Relaxed crystal structures

Ni9Ge (Pmmm), relaxed in r2SCAN:
{"group": "Pmmm", "cell": {"a": 2.527, "b": 3.452, "c": 12.402}, "sites": [["Ni", "1a", 0, 0, 0], ["Ni", "2q", 0, 0, 0.1983], ["Ni", "2q", 0, 0, 0.3977], ["Ni", "2t", 0.5, 0.5, 0.098], ["Ni", "2t", 0.5, 0.5, 0.2944], ["Ge", "1h", 0.5, 0.5, 0.5]]}

Ni9Ge (P-1), relaxed in r2SCAN:
{"group": "P-1", "cell": {"a": 4.279, "b": 4.953, "c": 5.547, "alpha": 77.06, "beta": 97.46, "gamma": 73.35}, "sites": [["Ge", "1a", 0, 0, 0], ["Ni", "1c", 0, 0.5, 0], ["Ni", "2i", 0.6004, 0.3, 0.2024], ["Ni", "2i", 0.2008, 0.5971, 0.4046], ["Ni", "2i", 0.7983, 0.9002, 0.5994], ["Ni", "2i", 0.4001, 0.202, 0.7987]]}

Ni9Ge (P4/mmm), relaxed in r2SCAN:
{"group": "P4/mmm", "cell": {"a": 3.504, "c": 52.433}, "sites": [["Ge", "2g", 0, 0, 0.034], ["Ge", "2g", 0, 0, 0.102], ["Ge", "2g", 0, 0, 0.1702], ["Ni", "2g", 0, 0, 0.2375], ["Ni", "2g", 0, 0, 0.3026], ["Ni", "2g", 0, 0, 0.3685], ["Ni", "2g", 0, 0, 0.4342], ["Ni", "1b", 0, 0, 0.5], ["Ni", "2h", 0.5, 0.5, 0.034], ["Ni", "2h", 0.5, 0.5, 0.102], ["Ni", "2h", 0.5, 0.5, 0.1699], ["Ni", "2h", 0.5, 0.5, 0.2367], ["Ni", "2h", 0.5, 0.5, 0.3029], ["Ni", "2h", 0.5, 0.5, 0.3685], ["Ni", "2h", 0.5, 0.5, 0.4343], ["Ni", "1d", 0.5, 0.5, 0.5], ["Ni", "2f", 0, 0.5, 0], ["Ni", "4i", 0, 0.5, 0.068], ["Ni", "4i", 0, 0.5, 0.1361], ["Ni", "4i", 0, 0.5, 0.2041], ["Ni", "4i", 0, 0.5, 0.2698], ["Ni", "4i", 0, 0.5, 0.3356], ["Ni", "4i", 0, 0.5, 0.4014], ["Ni", "4i", 0, 0.5, 0.4671]]}
